Relaxed point defects in RuMg8Tl3F27N6H24 (R-3)

Each is one defect in a periodic cell, named by the atoms that it adds and removes. Nearby atoms may have rearranged, and its site needn't be the most stable one. Unless it was free, the lattice is the bulk crystal's, which may come from another functional.

Tl in place of one F atom (F26H24Mg8N6RuTl4, charge +2), loosely relaxed in r2SCAN:
69
Lattice="-4.9947 2.8837 7.0334 -4.9947 -2.8837 -7.0334 0 -5.7674 7.0334" pbc="T T T"
Tl -5.179 -2.71 -4.162
F -7.434 -1.506 -3.546
F -2.628 -1.548 -3.379
Tl -4.392 -3.879 -1.718
H -6.472 -1.056 -1.204
F -6.59 -2.842 -1.066
H -2.307 -2.308 -1.146
F -4.212 -1.5 -1.027
H -6.246 -5.808 -0.332
H -3.725 -6.209 0.381
H -8.508 -2.312 0.358
H -2.833 -0.2 0.371
Mg -5.157 -2.62 0.466
F -5.903 -7.058 1.033
H -3.239 -4.726 1.048
H -7.586 -3.556 1.001
F -0.873 -1.585 1.133
H -4.361 -0.22 1.072
F -8.228 0.074 1.124
N -3.31 -5.74 1.194
F -5.885 -4.284 1.162
N -8.359 -2.909 1.182
F -3.37 -2.947 1.207
N -3.38 0.037 1.206
F -5.886 -1.208 1.36
H -3.894 -5.878 2.026
H -8.136 -2.327 1.997
H -3.021 -0.465 2.024
Mg -6.69 -5.774 2.291
Mg -1.699 -2.982 2.388
Mg -6.692 0.1 2.484
F -4.999 -5.849 3.43
F -7.423 -4.517 3.487
F -7.547 -1.545 3.527
F -2.444 -1.438 3.497
F -2.545 -4.383 3.555
F -9.972 -2.941 3.596
F -5.005 0.025 3.641
Tl -4.889 -2.893 3.675
Mg -8.103 -3.202 4.552
Mg -3.44 -5.835 4.687
Mg -3.262 -0.011 4.7
H -7.104 -5.542 5.016
H -1.167 -2.967 5.01
H -5.893 0.137 5.086
H -2.162 -3.975 5.835
N -1.777 -3.027 5.831
H -2.554 -2.351 5.799
N -6.652 -5.816 5.89
F -1.827 -5.832 5.9
F -4.281 -4.408 5.887
F -9.122 -4.201 5.889
F -6.673 -2.826 5.874
F -4.059 -1.503 5.871
N -6.467 -0.015 5.928
F -4.033 1.365 5.918
H -5.767 -5.3 5.988
H -6.675 -1.02 5.99
H -7.26 -5.637 6.7
H -5.956 0.272 6.77
Mg -4.992 -2.896 7.093
F -3.35 -2.95 8.223
F -5.894 -4.223 8.329
F -5.774 -1.443 8.264
H -3.34 -4.713 8.388
H -7.367 -3.256 8.373
H -4.221 -0.57 8.383
Tl -5.054 -2.95 10.619
Ru -5.006 -2.888 14.021

Tl in place of one F atom (F26H24Mg8N6RuTl4, charge -2), loosely relaxed in r2SCAN:
69
Lattice="-4.9947 2.8837 7.0334 -4.9947 -2.8837 -7.0334 0 -5.7674 7.0334" pbc="T T T"
Tl -5.243 -3.177 -4.456
Tl -4.591 -3.95 -1.946
H -2.412 -2.755 -1.654
H -6.538 -0.937 -1.256
F -4.148 -1.45 -1.007
F -6.977 -2.494 -0.767
H -6.169 -5.905 -0.409
Ru -4.887 -8.423 0.072
Mg -5.309 -2.731 0.272
H -3.663 -6.495 0.37
H -8.753 -2.309 0.423
H -2.52 -0.107 0.529
H -3.443 -4.896 0.863
H -4.144 -0.327 0.921
F -5.71 -6.659 0.992
N -3.265 -5.88 1.106
F -1.475 -1.983 1.12
F -7.947 0.181 1.096
H -7.788 -3.446 1.217
F -5.595 -1.136 1.219
N -3.242 0.04 1.248
F -3.654 -3.22 1.295
N -8.623 -2.849 1.293
F -6.163 -4.089 1.38
H -3.74 -6.073 1.992
H -8.491 -2.192 2.076
H -2.984 -0.483 2.09
Mg -6.628 -5.749 2.403
Mg -1.984 -3.247 2.359
Mg -6.479 0.104 2.433
F -6.892 -1.612 3.288
F -4.966 -5.876 3.516
F -7.407 -4.425 3.547
F -0.448 -3.125 3.468
F -2.69 -1.527 3.542
F -7.502 -7.138 3.577
F -2.626 -4.611 3.564
Tl -4.812 -2.961 3.647
F -4.863 0.099 3.65
F -7.46 1.338 3.621
Mg -7.73 -2.846 4.524
Mg -3.394 -5.986 4.748
Mg -3.209 0.06 4.775
H -1.248 -3.091 4.932
H -7.079 -5.295 5.059
H -5.773 0.255 5.199
F -8.912 -3.916 5.547
N -1.797 -3.066 5.807
H -2.447 -2.276 5.816
N -6.512 -0.033 5.841
N -6.607 -5.684 5.876
H -2.33 -3.933 5.886
F -6.393 -2.865 5.934
F -1.787 -5.778 5.964
H -5.676 -5.266 5.969
F -4.163 -4.442 5.974
F -4.022 -1.465 5.976
H -6.421 -1.035 6.018
F -4.208 1.385 5.979
H -7.16 -5.513 6.734
H -6.46 0.486 6.759
Mg -4.85 -2.911 7.147
H -7.259 -3.184 8.237
F -5.699 -4.228 8.338
F -3.283 -2.932 8.295
F -5.857 -1.616 8.253
H -3.334 -4.732 8.497
H -4.469 -0.527 8.497
Tl -4.949 -2.811 10.868

Tl in place of one F atom (F26H24Mg8N6RuTl4, charge +1, atomic moments summing to 1 μB), loosely relaxed in r2SCAN:
69
Lattice="-4.9947 2.8837 7.0334 -4.9947 -2.8837 -7.0334 0 -5.7674 7.0334" pbc="T T T"
Tl -5.188 -2.908 -4.458
F -7.429 -1.518 -3.539
F -2.604 -1.553 -3.373
Tl -4.539 -3.761 -1.902
H -6.495 -1.018 -1.253
H -2.408 -2.382 -1.234
F -6.649 -2.807 -1.034
F -4.226 -1.46 -0.984
H -6.227 -5.729 -0.354
H -3.649 -6.185 0.333
H -8.599 -2.341 0.327
Mg -5.151 -2.656 0.426
H -2.766 -0.202 0.408
F -5.827 -6.872 0.979
H -7.643 -3.56 0.988
H -3.282 -4.732 1.107
H -4.317 -0.247 1.054
F -8.089 0.153 1.066
N -3.285 -5.755 1.199
F -5.95 -4.229 1.209
N -8.416 -2.911 1.167
F -1.039 -1.871 1.192
N -3.343 0.007 1.234
F -3.436 -3.012 1.272
F -5.831 -1.229 1.362
H -8.159 -2.3 1.948
H -3.883 -5.983 1.998
H -3.016 -0.529 2.045
Mg -6.663 -5.774 2.33
Mg -1.745 -3.107 2.442
Mg -6.64 0.12 2.466
F -5.005 -5.849 3.468
F -7.442 -4.488 3.502
F -7.501 -1.501 3.459
F -2.481 -1.489 3.545
F -2.562 -4.443 3.6
Tl -4.873 -2.901 3.673
F -4.989 0.02 3.654
Mg -8.016 -3.062 4.52
Mg -3.458 -5.868 4.708
Mg -3.263 -0.017 4.708
H -7.116 -5.462 5.017
H -1.138 -3.014 5.004
H -5.904 0.162 5.151
H -2.562 -2.405 5.737
N -1.755 -3.038 5.821
N -6.651 -5.778 5.868
F -1.879 -5.828 5.935
F -4.268 -4.407 5.904
H -2.086 -4.005 5.91
F -9.046 -3.855 5.853
F -6.568 -2.794 5.85
F -4.04 -1.514 5.893
N -6.536 -0.017 5.939
F -4.058 1.324 5.926
H -5.753 -5.285 5.959
H -6.684 -1.032 6.002
H -7.235 -5.605 6.704
H -6.145 0.334 6.839
Ru -9.967 -5.68 6.964
Mg -4.95 -2.911 7.115
F -5.808 -4.241 8.349
F -3.326 -2.964 8.256
F -5.781 -1.563 8.324
H -7.328 -3.217 8.391
H -4.273 -0.559 8.421
H -3.314 -4.75 8.456
F -4.995 -0.09 10.582
Tl -5.003 -2.93 10.714

Tl in place of one F atom (F26H24Mg8N6RuTl4, charge -1, atomic moments summing to 0.4 μB), loosely relaxed in r2SCAN:
69
Lattice="-4.9947 2.8837 7.0334 -4.9947 -2.8837 -7.0334 0 -5.7674 7.0334" pbc="T T T"
Tl -5.242 -3.136 -4.505
F -7.448 -1.454 -3.506
F -2.522 -1.559 -3.387
Tl -4.562 -3.909 -1.927
H -2.387 -2.58 -1.578
H -6.512 -0.987 -1.263
F -4.193 -1.465 -1.001
F -6.851 -2.642 -0.897
H -6.178 -5.855 -0.383
Ru -4.903 -8.446 0.032
H -3.627 -6.379 0.343
Mg -5.261 -2.713 0.318
H -8.729 -2.306 0.367
H -2.594 -0.122 0.486
H -4.208 -0.286 0.924
F -5.717 -6.656 0.989
H -3.404 -4.843 0.978
N -3.258 -5.848 1.144
H -7.78 -3.514 1.074
F -1.441 -1.948 1.144
F -7.951 0.195 1.105
N -8.554 -2.853 1.227
N -3.285 0.033 1.234
F -3.621 -3.183 1.327
F -5.667 -1.165 1.266
F -6.125 -4.101 1.353
H -3.775 -6.101 1.99
H -8.267 -2.224 1.982
H -3.029 -0.516 2.059
Mg -6.638 -5.748 2.389
Mg -1.919 -3.228 2.388
Mg -6.512 0.121 2.448
F -7.126 -1.58 3.298
F -4.987 -5.857 3.511
F -0.331 -3.077 3.461
F -2.63 -4.552 3.595
F -7.441 -4.459 3.554
Tl -4.838 -2.92 3.648
F -2.637 -1.516 3.555
F -4.904 0.051 3.649
Mg -7.746 -2.923 4.562
Mg -3.442 -5.953 4.747
Mg -3.229 0.025 4.74
H -1.211 -3.057 4.956
H -7.107 -5.378 5.057
H -5.755 0.236 5.224
F -8.951 -3.884 5.628
N -1.778 -3.05 5.814
H -2.489 -2.31 5.799
F -1.854 -5.797 5.946
N -6.626 -5.741 5.88
H -2.248 -3.954 5.89
F -6.427 -2.843 5.947
N -6.507 -0.003 5.873
F -4.126 1.336 5.935
H -5.712 -5.283 5.97
F -4.208 -4.428 5.952
F -4.028 -1.488 5.951
H -6.511 -1.016 6.013
H -7.184 -5.583 6.738
H -6.392 0.479 6.806
Mg -4.866 -2.907 7.154
H -7.258 -3.181 8.295
F -3.291 -2.939 8.294
F -5.833 -1.596 8.278
F -5.712 -4.22 8.363
H -3.336 -4.738 8.501
H -4.414 -0.477 8.513
Tl -4.973 -2.837 10.856

Tl in place of one N atom (F27H24Mg8N5RuTl4, charge +2), loosely relaxed in r2SCAN:
69
Lattice="-4.9947 2.8837 7.0334 -4.9947 -2.8837 -7.0334 0 -5.7674 7.0334" pbc="T T T"
Tl -5.259 -3.088 -3.677
F -2.802 -1.65 -3.583
H -6.282 -0.936 -1.761
H -2.661 -2.331 -1.372
H -5.914 -5.037 -1.336
F -4.302 -4.211 -1.322
F -6.67 -2.787 -1.291
F -4.191 -1.344 -1.185
Mg -5.088 -2.763 -0.081
H -8.595 -2.253 0.285
H -2.742 -0.155 0.431
Tl -3.688 -5.486 0.834
H -7.592 -3.425 0.939
H -4.317 -0.433 0.925
F -8.115 0.179 1.013
F -6.029 -7.073 1.077
F -6.033 -4.245 1.098
N -8.425 -2.85 1.103
F -3.449 -2.865 1.129
F -0.952 -1.466 1.092
F -5.856 -1.378 1.132
N -3.438 0.038 1.157
H -8.258 -2.289 1.943
H -3.093 -0.352 2.041
Mg -6.914 -5.722 2.174
Mg -1.781 -2.877 2.287
Mg -6.639 -0.188 2.457
H -2.006 -5.517 2.679
H -3.732 -6.841 3.291
F -4.617 -6.03 3.425
F -7.616 -1.498 3.409
F -2.615 -1.377 3.404
F -7.481 -4.318 3.465
F -0.103 -2.901 3.455
Tl -5.034 -2.845 3.457
F -5.08 0.095 3.544
F -2.645 -4.146 3.695
Mg -8.41 -2.821 4.593
Mg -3.342 0.042 4.64
H -6.919 -5.219 4.771
Mg -3.439 -5.502 4.968
H -1.886 -3.304 4.967
H -6.094 0.297 5.065
N -6.648 -5.799 5.578
F -9.135 -4.197 5.804
N -1.731 -2.764 5.826
F -6.766 -2.709 5.784
F -4.152 -1.364 5.783
N -6.747 0.109 5.831
F -1.789 -5.736 5.884
F -4.408 -4.211 5.94
H -6.867 -0.907 5.91
F -4.088 1.44 5.876
H -2.567 -2.194 6.001
H -7.491 -6 6.122
H -5.939 -5.303 6.119
H -1.553 -3.397 6.613
H -6.359 0.489 6.704
Mg -5.103 -2.653 6.9
Ru -0.032 -5.685 6.991
H -7.162 -4.833 7.794
F -6.171 -4.444 7.975
F -5.875 -1.307 8.104
F -3.587 -2.902 8.181
H -3.571 -4.715 8.266
H -4.26 -0.551 8.282
H -6.647 -3.043 9.215
F -2.524 -4.285 10.456
Tl -4.807 -2.8 10.77

Tl in place of one N atom (F27H24Mg8N5RuTl4, charge -2), loosely relaxed in r2SCAN:
69
Lattice="-4.9947 2.8837 7.0334 -4.9947 -2.8837 -7.0334 0 -5.7674 7.0334" pbc="T T T"
Tl -5.036 -2.793 -3.711
F -2.314 -1.328 -3.109
H -6.448 -1.056 -1.708
H -5.817 -5.075 -1.286
F -4.286 -4.186 -1.312
H -2.665 -2.364 -1.257
F -6.725 -2.836 -1.177
F -4.231 -1.411 -1.187
H -7.261 -0.286 -0.478
Mg -5.051 -2.815 -0.003
H -8.447 -2.271 0.329
H -2.849 -0.028 0.372
F -8.173 -0.356 0.841
H -7.537 -3.454 1.085
F -5.806 -1.333 1.146
H -4.341 -0.409 1.078
F -6.053 -7.129 1.162
F -6.065 -4.177 1.179
N -8.372 -2.864 1.156
F -3.391 -2.711 1.158
F -0.909 -1.477 1.176
N -3.421 0.027 1.223
Tl -3.574 -5.549 1.303
H -8.267 -2.252 1.965
H -2.951 -0.464 1.992
H -3.594 -7.38 2.186
Mg -6.786 -5.69 2.378
H -1.862 -5.116 2.414
Mg -1.782 -3.011 2.359
Mg -6.817 0.209 2.384
F -2.585 -1.382 3.431
F -7.647 -1.336 3.414
F -0.102 -2.874 3.47
Tl -5.112 -2.732 3.469
F -5.123 -5.676 3.567
F -7.543 -4.236 3.553
F -5.097 0.004 3.571
F -2.833 -3.954 3.946
Mg -8.432 -2.757 4.625
Mg -3.363 -0.002 4.638
Mg -3.459 -5.674 4.746
H -7.237 -5.391 5.001
H -1.954 -3.297 5.145
H -6.147 0.335 5.13
N -6.696 -5.91 5.699
F -9.269 -4.181 5.742
F -6.666 -2.578 5.68
F -4.083 -1.487 5.8
F -4.217 1.338 5.832
H -5.842 -5.377 5.911
N -6.738 0.106 5.93
F -1.913 -5.568 6.008
F -4.443 -4.378 5.972
N -1.655 -2.747 5.964
H -6.804 -0.916 6.011
H -2.433 -2.127 6.195
H -7.639 -4.087 6.756
H -1.45 -3.37 6.752
H -6.33 0.495 6.786
Ru -0.058 -5.742 6.988
Mg -5.033 -2.818 7.013
H -7.126 -4.235 7.263
F -5.658 -1.213 7.944
F -3.396 -2.841 8.213
H -4.237 -0.545 8.251
F -5.693 -4.261 8.362
H -3.554 -4.756 8.489
F -2.557 -4.311 10.513
Tl -5.124 -2.798 10.58

Tl in place of one N atom (F27H24Mg8N5RuTl4, charge -1, atomic moments summing to 1 μB), loosely relaxed in r2SCAN:
69
Lattice="-4.9947 2.8837 7.0334 -4.9947 -2.8837 -7.0334 0 -5.7674 7.0334" pbc="T T T"
Tl -4.994 -2.871 -3.659
F -2.648 -1.448 -3.509
H -6.385 -1.056 -1.589
H -5.879 -5.115 -1.304
H -2.652 -2.294 -1.306
F -4.267 -4.25 -1.208
F -6.665 -2.835 -1.186
F -4.234 -1.454 -1.195
H -7.153 -0.292 -0.315
Mg -5.026 -2.865 0.017
Ru -5.114 -8.469 0.06
H -2.839 -0.071 0.307
H -8.423 -2.182 0.412
H -4.263 -7.544 1.003
F -6.322 -7.106 1.093
H -7.502 -3.429 1.067
H -4.261 -0.53 1.094
F -6.012 -4.219 1.202
F -3.35 -2.9 1.166
N -8.32 -2.824 1.2
F -5.644 -1.426 1.25
F -0.953 -1.392 1.217
F -7.898 -0.312 1.17
N -3.385 0.007 1.171
Tl -3.551 -5.569 1.411
H -8.17 -2.257 2.035
H -2.847 -0.364 1.959
Mg -6.842 -5.67 2.414
Mg -1.743 -2.922 2.365
Mg -6.56 0.048 2.44
F -0.081 -2.806 3.491
F -7.532 -1.393 3.537
F -2.53 -1.333 3.462
F -5.158 -5.714 3.572
F -7.544 -4.251 3.637
Tl -5.078 -2.795 3.583
F -5.032 0.062 3.666
F -2.776 -4.027 3.821
Mg -3.531 -5.7 4.709
Mg -8.401 -2.766 4.681
Mg -3.329 0.066 4.709
H -7.268 -5.445 5.148
H -1.989 -3.349 5.114
H -6.104 0.401 5.104
F -9.348 -4.131 5.745
N -6.656 -5.917 5.818
F -1.964 -5.744 5.8
F -6.665 -2.537 5.812
F -4.093 -1.398 5.849
F -4.414 -4.308 5.935
N -1.746 -2.748 5.913
H -6.795 -0.858 5.933
N -6.725 0.169 5.881
H -5.826 -5.329 5.973
H -2.532 -2.103 6.047
F -4.13 1.518 5.978
H -7.684 -4.139 6.779
H -1.62 -3.317 6.758
H -6.329 0.518 6.757
Mg -5.048 -2.76 7.073
H -7.125 -4.215 7.251
F -5.655 -1.099 8
F -5.647 -4.329 8.344
F -3.466 -2.773 8.285
H -4.195 -0.491 8.295
H -3.604 -4.777 8.365
H -6.835 -2.355 9.254
F -2.549 -4.293 10.57
Tl -5.166 -2.787 10.582
